Relaxed structures from a DFT study of interstitial C at the Σ5 (210)[001] symmetric tilt grain boundary in CsCl-type RuAl

They can include metastable forms and reference structures, such as a clean host or a free molecule. Learned potentials proposed many of the starting structures, and made any amorphous part.

A periodic cell (Al102CRu102), relaxed in r2SCAN with the first 36 atoms held:
205
Lattice="8.9491 0 0 0 13.3405 0 0 0 23.1187" pbc="T T T"
Al 1.492 8.792 0.239
Al 4.475 8.792 0.239
Al 7.458 8.792 0.239
Ru 0 10.866 0.193
Ru 2.983 10.866 0.193
Ru 5.966 10.866 0.193
Al 1.492 2.019 0.323
Al 4.475 2.019 0.323
Al 7.458 2.019 0.323
Ru 0 4.009 0.529
Ru 2.983 4.009 0.529
Ru 5.966 4.009 0.529
Al 1.492 5.805 1.626
Al 4.475 5.805 1.626
Al 7.458 5.805 1.626
Al 1.492 12.457 1.63
Al 4.475 12.457 1.63
Al 7.458 12.457 1.63
Ru 0 7.885 1.984
Ru 2.983 7.885 1.984
Ru 5.966 7.885 1.984
Al 1.492 3.628 21.249
Al 4.475 3.628 21.249
Al 7.458 3.628 21.249
Ru 0 8.159 21.508
Ru 2.983 8.159 21.508
Ru 5.966 8.159 21.508
Ru 0 1.497 21.608
Ru 2.983 1.497 21.608
Ru 5.966 1.497 21.608
Al 1.492 12.789 22.153
Al 4.475 12.789 22.153
Al 7.458 12.789 22.153
Ru 1.492 6.187 22.344
Ru 4.475 6.187 22.344
Ru 7.458 6.187 22.344
Ru 0 1.161 2.047
Ru 2.983 1.164 2.049
Ru 5.966 1.164 2.049
Al 1.492 3.213 2.71
Al 4.475 3.214 2.711
Al 7.457 3.214 2.71
Al 1.491 9.859 2.735
Al 4.475 9.858 2.736
Al 7.458 9.859 2.735
Ru 0.001 5.156 3.457
Ru 2.983 5.16 3.46
Ru 5.967 5.161 3.46
Ru 0 11.792 3.458
Ru 2.983 11.792 3.456
Ru 5.967 11.792 3.456
Al 1.498 7.199 4.047
Al 7.451 7.198 4.047
Al 1.491 0.485 4.09
Al 4.475 0.483 4.093
Al 7.458 0.484 4.09
Al 4.475 7.197 4.054
Ru 0 2.479 4.697
Ru 2.984 2.478 4.699
Ru 5.966 2.478 4.7
Ru 0.001 9.159 4.719
Ru 2.985 9.162 4.719
Ru 5.966 9.162 4.719
Al 1.494 4.442 5.44
Al 4.475 4.448 5.437
Al 7.456 4.443 5.44
Al 1.494 11.103 5.508
Al 4.475 11.107 5.503
Al 7.456 11.103 5.508
Ru 0.001 6.493 6.019
Ru 2.983 6.495 6.043
Ru 5.966 6.495 6.043
Ru 0.001 13.123 6.071
Ru 2.981 13.123 6.073
Ru 5.969 13.124 6.074
Al 1.488 1.803 6.694
Al 4.475 1.799 6.692
Al 7.462 1.803 6.694
Al 1.495 8.489 6.695
Al 4.475 8.476 6.7
Al 7.455 8.488 6.695
Ru 0 3.773 7.421
Ru 2.987 3.774 7.422
Ru 5.962 3.774 7.422
Ru 0 10.407 7.526
Ru 2.998 10.392 7.528
Ru 5.952 10.392 7.529
Al 1.497 5.787 7.944
Al 4.475 5.803 7.949
Al 7.453 5.788 7.943
Al 1.491 12.462 8.037
Al 4.475 12.475 8.033
Al 7.459 12.462 8.037
Ru 0.001 1.137 8.725
Ru 2.979 1.152 8.719
Ru 5.971 1.152 8.718
Ru 0 7.719 8.743
Ru 3.002 7.768 8.814
Ru 5.947 7.768 8.814
Al 1.474 3.068 9.448
Al 4.475 3.053 9.45
Al 7.476 3.067 9.448
Al 1.519 9.741 9.595
Al 7.431 9.741 9.595
Al 4.474 9.709 9.699
Ru 2.99 5.142 9.919
Ru 5.96 5.142 9.918
Ru 0.001 5.156 9.937
Ru 2.985 11.832 10.045
Ru 5.965 11.833 10.045
Ru 0 11.831 10.078
Al 1.497 0.544 10.596
Al 4.475 0.544 10.589
Al 7.453 0.544 10.596
C 0 8.311 10.564
Ru 4.474 7.11 10.792
Ru 1.607 7.099 10.886
Ru 7.341 7.098 10.887
Ru 0 2.462 11.745
Ru 2.981 2.465 11.74
Ru 5.968 2.464 11.74
Al 1.483 4.535 11.79
Al 4.476 4.53 11.787
Al 7.467 4.535 11.79
Al 1.512 11.339 11.899
Al 7.437 11.339 11.899
Al 4.475 11.359 11.894
Ru 3.009 9.378 12.134
Ru 5.94 9.378 12.133
Ru -0.001 9.345 12.161
Al 1.487 0.889 13.196
Al 4.474 0.901 13.192
Al 7.462 0.889 13.196
Al 4.475 7.561 13.195
Al 1.529 7.557 13.262
Al 7.42 7.556 13.262
Ru 2.978 5.478 13.52
Ru 5.972 5.478 13.52
Ru 0 5.472 13.553
Ru 0 12.17 13.626
Ru 2.986 12.197 13.632
Ru 5.964 12.197 13.632
Al 1.494 3.495 14.299
Al 4.475 3.498 14.3
Al 7.456 3.495 14.298
Al 1.529 10.149 14.32
Al 4.475 10.146 14.292
Al 7.42 10.149 14.32
Ru 0 1.557 15.028
Ru 2.982 1.558 15.026
Ru 5.967 1.558 15.026
Ru 0 8.202 15.048
Ru 3.001 8.189 15.065
Ru 5.949 8.188 15.065
Al 1.49 6.149 15.631
Al 4.475 6.136 15.615
Al 7.46 6.148 15.631
Al 1.49 12.862 15.667
Al 4.475 12.868 15.668
Al 7.459 12.862 15.667
Ru 0.001 4.18 16.283
Ru 2.984 4.182 16.281
Ru 5.967 4.182 16.281
Ru 0 10.868 16.284
Ru 2.99 10.869 16.293
Ru 5.959 10.87 16.292
Al 1.491 8.896 17.029
Al 4.475 8.899 17.044
Al 7.459 8.896 17.03
Al 1.492 2.241 17.086
Al 4.475 2.24 17.084
Al 7.458 2.241 17.086
Ru 0 0.221 17.646
Ru 2.982 0.219 17.646
Ru 5.966 0.219 17.646
Ru 0.001 6.845 17.621
Ru 2.985 6.841 17.619
Ru 5.965 6.841 17.619
Al 1.491 4.852 18.262
Al 4.475 4.851 18.262
Al 7.46 4.852 18.262
Al 1.488 11.532 18.27
Al 4.475 11.535 18.279
Al 7.461 11.532 18.27
Ru 0 9.55 19.013
Ru 2.981 9.552 19.014
Ru 5.969 9.552 19.014
Ru 0.001 2.95 19.115
Ru 2.985 2.949 19.115
Ru 5.966 2.949 19.114
Al 1.493 7.52 19.531
Al 4.475 7.522 19.532
Al 7.457 7.52 19.532
Al 1.491 0.867 19.601
Al 4.475 0.866 19.601
Al 7.458 0.867 19.602
Ru 0 12.179 20.29
Ru 2.982 12.179 20.29
Ru 5.967 12.179 20.29
Ru 0 5.553 20.365
Ru 2.984 5.553 20.366
Ru 5.966 5.553 20.365
Al 1.491 10.261 21.031
Al 4.475 10.261 21.029
Al 7.459 10.261 21.031

A periodic cell (Al102CRu102), relaxed in r2SCAN with the first 36 atoms held:
205
Lattice="8.9491 0 0 0 13.3405 0 0 0 23.1187" pbc="T T T"
Al 1.492 8.792 0.239
Al 4.475 8.792 0.239
Al 7.458 8.792 0.239
Ru 0 10.866 0.193
Ru 2.983 10.866 0.193
Ru 5.966 10.866 0.193
Al 1.492 2.019 0.323
Al 4.475 2.019 0.323
Al 7.458 2.019 0.323
Ru 0 4.009 0.529
Ru 2.983 4.009 0.529
Ru 5.966 4.009 0.529
Al 1.492 5.805 1.626
Al 4.475 5.805 1.626
Al 7.458 5.805 1.626
Al 1.492 12.457 1.63
Al 4.475 12.457 1.63
Al 7.458 12.457 1.63
Ru 0 7.885 1.984
Ru 2.983 7.885 1.984
Ru 5.966 7.885 1.984
Al 1.492 3.628 21.249
Al 4.475 3.628 21.249
Al 7.458 3.628 21.249
Ru 0 8.159 21.508
Ru 2.983 8.159 21.508
Ru 5.966 8.159 21.508
Ru 0 1.497 21.608
Ru 2.983 1.497 21.608
Ru 5.966 1.497 21.608
Al 1.492 12.789 22.153
Al 4.475 12.789 22.153
Al 7.458 12.789 22.153
Ru 1.492 6.187 22.344
Ru 4.475 6.187 22.344
Ru 7.458 6.187 22.344
Ru 0 1.165 2.044
Ru 2.983 1.165 2.044
Ru 5.966 1.164 2.041
Al 1.492 3.216 2.71
Al 4.476 3.218 2.708
Al 7.457 3.218 2.709
Al 1.492 9.849 2.756
Al 4.473 9.845 2.757
Al 7.46 9.845 2.757
Ru 2.987 11.791 3.447
Ru 5.966 11.786 3.443
Ru 8.946 11.791 3.447
Ru 0.001 5.161 3.462
Ru 2.983 5.161 3.462
Ru 5.966 5.164 3.463
Al 1.492 0.487 4.08
Al 4.489 0.49 4.071
Al 7.444 0.49 4.071
Al 1.492 7.197 4.063
Al 4.471 7.197 4.059
Al 7.462 7.197 4.059
Ru 2.986 2.479 4.694
Ru 5.966 2.483 4.696
Ru 8.946 2.479 4.694
Ru 5.966 9.145 4.736
Ru 0 9.162 4.759
Ru 2.984 9.162 4.759
Al 1.492 4.443 5.444
Al 4.474 4.44 5.443
Al 7.459 4.439 5.443
Al 1.492 11.125 5.453
Al 4.504 11.102 5.487
Al 7.429 11.102 5.486
Ru 5.966 6.476 6.048
Ru 3.013 13.125 6.037
Ru 8.92 13.125 6.037
Ru 2.987 6.476 6.051
Ru 8.944 6.476 6.051
Ru 5.966 13.13 6.068
Al 1.492 1.83 6.676
Al 4.477 1.811 6.692
Al 7.456 1.811 6.692
Al 1.491 8.417 6.708
Al 4.487 8.444 6.721
Al 7.445 8.445 6.721
Ru 0 3.777 7.434
Ru 2.983 3.777 7.434
Ru 5.966 3.772 7.429
Ru 0.049 10.395 7.542
Ru 2.932 10.396 7.543
Ru 5.966 10.375 7.553
Al 1.492 12.755 7.907
Al 1.492 5.795 7.972
Al 4.483 5.784 7.968
Al 7.449 5.784 7.968
Al 4.492 12.477 8.024
Al 7.44 12.478 8.023
Ru 5.966 1.144 8.725
Ru 3.006 1.168 8.742
Ru 8.926 1.167 8.742
C 1.49 10.942 8.75
Ru 3.003 7.722 8.824
Ru 5.966 7.745 8.831
Ru 8.928 7.722 8.824
Al 1.492 3.058 9.452
Al 4.496 3.065 9.461
Al 7.436 3.065 9.461
Al 4.498 9.654 9.72
Al 7.434 9.653 9.72
Ru 2.991 5.127 9.952
Ru 5.967 5.146 9.958
Ru 8.942 5.127 9.951
Al 1.492 9.359 10.047
Ru 0.041 11.775 10.002
Ru 2.944 11.776 10.003
Ru 5.967 11.815 10.057
Al 1.492 0.54 10.602
Al 4.485 0.521 10.605
Al 7.447 0.521 10.605
Ru 4.474 7.091 10.816
Ru 7.457 7.091 10.816
Ru 1.49 7.001 10.88
Ru 2.988 2.432 11.729
Ru 5.966 2.446 11.745
Ru 8.944 2.432 11.728
Al 1.492 4.477 11.81
Al 4.475 4.512 11.814
Al 7.458 4.512 11.814
Al 1.491 11.339 11.931
Al 4.468 11.322 11.895
Al 7.464 11.321 11.895
Ru 5.966 9.331 12.097
Ru 2.998 9.354 12.149
Ru 8.933 9.353 12.148
Al 1.491 0.889 13.204
Al 4.475 0.893 13.204
Al 7.456 0.893 13.204
Al 4.471 7.534 13.202
Al 7.461 7.534 13.202
Al 1.492 7.552 13.219
Ru 0.007 5.454 13.54
Ru 2.977 5.454 13.54
Ru 5.966 5.452 13.549
Ru 2.989 12.182 13.637
Ru 5.966 12.186 13.612
Ru 8.942 12.182 13.638
Al 1.492 3.487 14.333
Al 4.473 3.488 14.325
Al 7.459 3.488 14.325
Al 1.492 10.126 14.301
Al 4.484 10.127 14.294
Al 7.449 10.127 14.294
Ru -0.001 1.547 15.037
Ru 2.983 1.547 15.037
Ru 5.966 1.548 15.037
Ru 2.986 8.176 15.048
Ru 5.966 8.172 15.038
Ru 8.947 8.176 15.048
Al 1.492 6.139 15.628
Al 4.473 6.138 15.624
Al 7.46 6.138 15.624
Al 1.492 12.85 15.669
Al 4.479 12.852 15.669
Al 7.453 12.852 15.669
Ru 0 4.176 16.298
Ru 2.984 4.176 16.298
Ru 5.967 4.175 16.298
Ru 2.985 10.855 16.281
Ru 5.966 10.855 16.279
Ru 8.947 10.855 16.281
Al 1.492 8.885 17.024
Al 4.477 8.884 17.022
Al 7.455 8.883 17.022
Al 1.492 2.233 17.093
Al 4.475 2.233 17.093
Al 7.458 2.233 17.093
Ru 0 0.209 17.647
Ru 2.983 0.209 17.647
Ru 5.966 0.209 17.648
Ru 0 6.835 17.622
Ru 2.984 6.835 17.622
Ru 5.966 6.835 17.619
Al 1.492 4.847 18.273
Al 4.476 4.847 18.273
Al 7.458 4.847 18.273
Al 1.492 11.523 18.268
Al 4.475 11.523 18.269
Al 7.458 11.523 18.269
Ru 0 9.545 19.007
Ru 2.984 9.545 19.007
Ru 5.966 9.546 19.007
Ru 0.001 2.942 19.119
Ru 2.983 2.942 19.119
Ru 5.967 2.942 19.119
Al 1.492 7.519 19.532
Al 4.476 7.519 19.531
Al 7.457 7.519 19.531
Al 1.492 0.86 19.602
Al 4.474 0.86 19.603
Al 7.458 0.86 19.603
Ru 0.001 12.174 20.289
Ru 2.983 12.174 20.289
Ru 5.966 12.174 20.289
Ru 0.001 5.552 20.367
Ru 2.983 5.552 20.368
Ru 5.966 5.553 20.368
Al 1.492 10.258 21.027
Al 4.475 10.258 21.028
Al 7.458 10.258 21.028

A periodic cell (Al102CRu102), relaxed in r2SCAN with the first 36 atoms held:
205
Lattice="8.9491 0 0 0 13.3405 0 0 0 23.1187" pbc="T T T"
Al 1.492 8.792 0.239
Al 4.475 8.792 0.239
Al 7.458 8.792 0.239
Ru 0 10.866 0.193
Ru 2.983 10.866 0.193
Ru 5.966 10.866 0.193
Al 1.492 2.019 0.323
Al 4.475 2.019 0.323
Al 7.458 2.019 0.323
Ru 0 4.009 0.529
Ru 2.983 4.009 0.529
Ru 5.966 4.009 0.529
Al 1.492 5.805 1.626
Al 4.475 5.805 1.626
Al 7.458 5.805 1.626
Al 1.492 12.457 1.63
Al 4.475 12.457 1.63
Al 7.458 12.457 1.63
Ru 0 7.885 1.984
Ru 2.983 7.885 1.984
Ru 5.966 7.885 1.984
Al 1.492 3.628 21.249
Al 4.475 3.628 21.249
Al 7.458 3.628 21.249
Ru 0 8.159 21.508
Ru 2.983 8.159 21.508
Ru 5.966 8.159 21.508
Ru 0 1.497 21.608
Ru 2.983 1.497 21.608
Ru 5.966 1.497 21.608
Al 1.492 12.789 22.153
Al 4.475 12.789 22.153
Al 7.458 12.789 22.153
Ru 1.492 6.187 22.344
Ru 4.475 6.187 22.344
Ru 7.458 6.187 22.344
Ru 0 1.169 2.048
Ru 2.984 1.169 2.049
Ru 5.966 1.169 2.049
Al 1.493 3.228 2.71
Al 4.475 3.229 2.71
Al 7.457 3.228 2.71
Al 1.492 9.842 2.76
Al 4.475 9.844 2.758
Al 7.458 9.842 2.76
Ru 0 11.791 3.438
Ru 2.983 11.789 3.442
Ru 5.966 11.789 3.442
Ru 0 5.177 3.472
Ru 2.983 5.182 3.475
Ru 5.967 5.181 3.475
Al 1.491 0.493 4.081
Al 4.475 0.491 4.083
Al 7.458 0.493 4.08
Al 1.492 7.197 4.079
Al 4.475 7.203 4.073
Al 7.457 7.197 4.079
Ru 0 2.494 4.694
Ru 2.983 2.494 4.694
Ru 5.966 2.494 4.694
Ru 0 9.146 4.749
Ru 2.984 9.153 4.751
Ru 5.966 9.153 4.751
Al 4.475 4.468 5.45
Al 1.496 4.47 5.451
Al 7.454 4.47 5.451
Al 1.47 11.12 5.461
Al 4.475 11.12 5.475
Al 7.48 11.12 5.461
Ru 2.977 13.135 6.049
Ru 5.973 13.136 6.049
Ru 0 6.505 6.096
Ru 2.992 6.514 6.097
Ru 5.956 6.514 6.097
Ru 0 13.141 6.054
Al 1.496 1.823 6.68
Al 4.475 1.814 6.681
Al 7.454 1.823 6.68
Al 1.502 8.469 6.771
Al 4.474 8.498 6.781
Al 7.447 8.469 6.771
Ru 0 3.795 7.421
Ru 2.989 3.794 7.425
Ru 5.96 3.794 7.425
Ru 2.938 10.441 7.447
Ru 6.011 10.44 7.447
Ru 0 10.399 7.504
Al 1.518 5.83 8.006
Al 4.474 5.839 8.023
Al 7.431 5.83 8.006
Al 1.478 12.471 8.013
Al 4.475 12.488 7.996
Al 7.472 12.471 8.013
Ru 0 1.14 8.685
Ru 2.979 1.13 8.691
Ru 5.971 1.13 8.691
Ru 0 7.76 8.905
Ru 3.02 7.819 9.047
Ru 5.927 7.82 9.046
Al 4.474 10.066 9.282
Al 1.504 3.011 9.425
Al 4.475 3.018 9.411
Al 7.445 3.012 9.425
Al 1.461 9.764 9.589
Al 7.488 9.763 9.589
Ru 0.001 5.042 9.908
Ru 2.975 5.055 9.965
Ru 5.974 5.056 9.966
Ru 0 11.837 10.047
Ru 2.961 11.877 10.056
Ru 5.988 11.877 10.055
C 4.475 8.553 10.545
Al 1.465 0.526 10.575
Al 4.475 0.527 10.568
Al 7.484 0.526 10.575
Ru 1.369 6.962 10.893
Ru 7.578 6.963 10.892
Ru 4.473 6.772 11.073
Ru 2.966 2.35 11.692
Ru 0 2.403 11.72
Ru 5.983 2.35 11.692
Al 4.475 4.298 11.831
Al 1.488 4.442 11.807
Al 7.462 4.442 11.806
Ru 3.033 9.241 11.865
Ru 5.915 9.24 11.866
Al 1.49 11.274 11.874
Al 4.475 11.314 11.857
Al 7.459 11.274 11.874
Ru 0 9.305 12.039
Al 1.484 0.848 13.187
Al 4.475 0.85 13.182
Al 7.464 0.848 13.187
Al 1.506 7.554 13.202
Al 7.444 7.553 13.202
Al 4.475 7.526 13.307
Ru 2.999 5.43 13.519
Ru 5.95 5.43 13.519
Ru 0.001 5.461 13.51
Ru 0 12.14 13.6
Ru 2.982 12.13 13.599
Ru 5.967 12.13 13.599
Al 1.487 3.472 14.33
Al 7.463 3.472 14.33
Al 1.463 10.122 14.303
Al 4.475 10.123 14.291
Al 7.487 10.122 14.303
Al 4.475 3.466 14.375
Ru 0 1.523 15.02
Ru 2.981 1.516 15.017
Ru 5.968 1.516 15.017
Ru 0 8.163 15.03
Ru 2.972 8.187 15.046
Ru 5.977 8.187 15.046
Al 1.492 6.121 15.609
Al 4.475 6.118 15.635
Al 7.458 6.121 15.609
Al 1.489 12.831 15.655
Al 4.475 12.829 15.655
Al 7.46 12.831 15.655
Ru 0.001 4.165 16.291
Ru 2.977 4.162 16.296
Ru 5.974 4.163 16.297
Ru 2.98 10.844 16.272
Ru 5.97 10.844 16.271
Ru 0 10.851 16.289
Al 1.481 8.881 17.03
Al 4.475 8.884 17.029
Al 7.469 8.881 17.03
Al 1.491 2.219 17.081
Al 4.475 2.22 17.08
Al 7.459 2.219 17.081
Ru 0 0.199 17.641
Ru 2.983 0.201 17.639
Ru 5.966 0.201 17.639
Ru 0.001 6.828 17.611
Ru 2.98 6.836 17.61
Ru 5.97 6.836 17.61
Al 1.491 4.844 18.27
Al 4.475 4.846 18.267
Al 7.459 4.844 18.27
Al 1.496 11.52 18.27
Al 4.475 11.517 18.263
Al 7.454 11.52 18.27
Ru 0.001 9.544 19.013
Ru 2.983 9.541 19.009
Ru 5.967 9.541 19.009
Ru 0.001 2.936 19.114
Ru 2.984 2.938 19.113
Ru 5.967 2.937 19.113
Al 1.49 7.513 19.527
Al 4.475 7.513 19.525
Al 7.46 7.513 19.527
Al 1.492 0.856 19.598
Al 4.475 0.856 19.597
Al 7.457 0.856 19.598
Ru 0.001 12.173 20.288
Ru 2.984 12.173 20.288
Ru 5.966 12.173 20.288
Ru 0 5.55 20.366
Ru 2.984 5.551 20.363
Ru 5.966 5.551 20.363
Al 1.493 10.259 21.03
Al 4.475 10.258 21.028
Al 7.457 10.259 21.03

A periodic cell (Al102CRu102), relaxed in r2SCAN with the first 36 atoms held:
205
Lattice="8.9491 0 0 0 13.3405 0 0 0 23.1187" pbc="T T T"
Al 1.492 8.792 0.239
Al 4.475 8.792 0.239
Al 7.458 8.792 0.239
Ru 0 10.866 0.193
Ru 2.983 10.866 0.193
Ru 5.966 10.866 0.193
Al 1.492 2.019 0.323
Al 4.475 2.019 0.323
Al 7.458 2.019 0.323
Ru 0 4.009 0.529
Ru 2.983 4.009 0.529
Ru 5.966 4.009 0.529
Al 1.492 5.805 1.626
Al 4.475 5.805 1.626
Al 7.458 5.805 1.626
Al 1.492 12.457 1.63
Al 4.475 12.457 1.63
Al 7.458 12.457 1.63
Ru 0 7.885 1.984
Ru 2.983 7.885 1.984
Ru 5.966 7.885 1.984
Al 1.492 3.628 21.249
Al 4.475 3.628 21.249
Al 7.458 3.628 21.249
Ru 0 8.159 21.508
Ru 2.983 8.159 21.508
Ru 5.966 8.159 21.508
Ru 0 1.497 21.608
Ru 2.983 1.497 21.608
Ru 5.966 1.497 21.608
Al 1.492 12.789 22.153
Al 4.475 12.789 22.153
Al 7.458 12.789 22.153
Ru 1.492 6.187 22.344
Ru 4.475 6.187 22.344
Ru 7.458 6.187 22.344
Ru 0.001 1.163 2.046
Ru 2.983 1.163 2.046
Ru 5.966 1.163 2.046
Al 1.492 3.216 2.708
Al 4.475 3.216 2.708
Al 7.458 3.216 2.708
Al 1.492 9.861 2.728
Al 4.475 9.859 2.732
Al 7.458 9.859 2.732
Ru 0.001 5.161 3.459
Ru 2.984 5.16 3.459
Ru 5.966 5.161 3.46
Ru 0.001 11.792 3.453
Ru 2.983 11.792 3.453
Ru 5.966 11.792 3.452
Al 1.492 7.197 4.049
Al 4.472 7.198 4.05
Al 7.46 7.198 4.05
Al 1.492 0.486 4.085
Al 4.474 0.485 4.087
Al 7.459 0.485 4.087
Ru 0 2.479 4.694
Ru 2.984 2.479 4.694
Ru 5.966 2.478 4.694
Ru 0.003 9.163 4.711
Ru 2.981 9.163 4.711
Ru 5.966 9.16 4.712
Al 1.492 4.443 5.438
Al 4.473 4.444 5.438
Al 7.46 4.444 5.437
Al 1.492 11.102 5.504
Al 4.484 11.104 5.497
Al 7.45 11.104 5.497
Ru 0.004 6.489 6.034
Ru 2.979 6.489 6.034
Ru 5.966 6.491 6.032
Ru 0.004 13.122 6.063
Ru 2.981 13.122 6.063
Ru 5.966 13.123 6.064
Al 1.492 1.803 6.684
Al 4.473 1.804 6.685
Al 7.46 1.803 6.685
Al 1.491 8.485 6.699
Al 4.466 8.475 6.679
Al 7.466 8.475 6.679
Ru 0 3.775 7.424
Ru 2.983 3.775 7.424
Ru 5.966 3.777 7.421
Ru 3.006 10.397 7.505
Ru 5.966 10.372 7.545
Ru 8.926 10.397 7.505
Al 4.478 5.801 7.94
Al 7.454 5.802 7.939
Al 1.492 5.794 7.954
Al 1.492 12.451 8.031
Al 4.464 12.47 8.016
Al 7.469 12.47 8.016
Ru 0.003 1.143 8.707
Ru 2.981 1.143 8.707
Ru 5.966 1.141 8.705
Ru 3.006 7.742 8.78
Ru 8.925 7.741 8.78
Ru 5.966 7.781 8.757
Al 4.481 3.049 9.44
Al 7.451 3.048 9.44
Al 1.492 3.056 9.44
Al 1.492 9.777 9.463
Al 4.471 9.695 9.687
Al 7.461 9.695 9.688
Ru 3.014 5.121 9.929
Ru 8.92 5.12 9.928
Ru 5.967 5.152 9.917
Ru 5.966 11.826 9.993
Ru 2.995 11.826 10.062
Ru 8.937 11.826 10.062
Al 1.492 0.547 10.578
Al 4.476 0.547 10.578
Al 7.456 0.548 10.578
Ru 1.491 6.98 10.746
Ru 4.549 7.123 10.773
Ru 7.383 7.123 10.773
C 1.49 8.683 11.461
Ru 5.966 2.447 11.727
Ru 2.988 2.45 11.728
Ru 8.944 2.45 11.728
Al 1.492 4.486 11.794
Al 4.488 4.524 11.796
Al 7.445 4.524 11.796
Al 1.491 11.43 11.893
Al 4.539 11.413 11.893
Al 7.393 11.414 11.893
Ru 5.966 9.372 12.112
Ru 3.022 9.464 12.235
Ru 8.909 9.466 12.236
Al 1.491 0.883 13.191
Al 4.472 0.893 13.195
Al 7.459 0.893 13.195
Al 1.491 7.469 13.229
Al 4.488 7.544 13.188
Al 7.445 7.544 13.188
Ru -0.001 5.444 13.536
Ru 2.984 5.444 13.536
Ru 5.966 5.463 13.539
Ru 2.995 12.176 13.638
Ru 8.937 12.177 13.638
Ru 5.966 12.205 13.681
Al 1.492 3.486 14.318
Al 4.479 3.489 14.316
Al 7.454 3.489 14.316
Al 1.491 10.171 14.374
Al 4.514 10.158 14.364
Al 7.418 10.159 14.364
Ru 0.001 1.552 15.027
Ru 2.981 1.553 15.027
Ru 5.965 1.555 15.033
Ru 2.986 8.189 15.024
Ru 5.966 8.173 15.045
Ru 8.946 8.189 15.025
Al 1.492 6.146 15.633
Al 4.468 6.146 15.619
Al 7.464 6.146 15.619
Al 1.491 12.861 15.673
Al 4.467 12.87 15.688
Al 7.465 12.87 15.688
Ru 0 4.179 16.291
Ru 2.984 4.18 16.291
Ru 5.966 4.184 16.292
Ru 2.987 10.869 16.312
Ru 5.966 10.871 16.326
Ru 8.945 10.869 16.312
Al 1.492 8.884 17.016
Al 4.473 8.884 17.023
Al 7.46 8.884 17.023
Al 1.492 2.239 17.087
Al 4.474 2.239 17.088
Al 7.458 2.239 17.088
Ru -0.001 6.84 17.62
Ru 2.985 6.841 17.62
Ru 5.967 6.838 17.618
Ru 0.003 0.22 17.654
Ru 2.98 0.22 17.654
Ru 5.966 0.219 17.655
Al 1.492 4.852 18.267
Al 4.474 4.851 18.268
Al 7.459 4.851 18.268
Al 1.492 11.531 18.285
Al 4.471 11.533 18.292
Al 7.461 11.533 18.292
Ru 0.002 9.544 19.01
Ru 2.982 9.544 19.01
Ru 5.966 9.545 19.011
Ru 0.001 2.948 19.117
Ru 2.983 2.948 19.117
Ru 5.966 2.948 19.118
Al 1.492 7.518 19.531
Al 4.476 7.519 19.531
Al 7.457 7.519 19.531
Al 1.492 0.866 19.607
Al 4.474 0.866 19.605
Al 7.458 0.866 19.605
Ru 0.001 12.177 20.296
Ru 2.983 12.177 20.296
Ru 5.966 12.177 20.296
Ru 0 5.554 20.366
Ru 2.983 5.554 20.366
Ru 5.966 5.553 20.367
Al 1.492 10.258 21.028
Al 4.475 10.258 21.027
Al 7.458 10.258 21.027
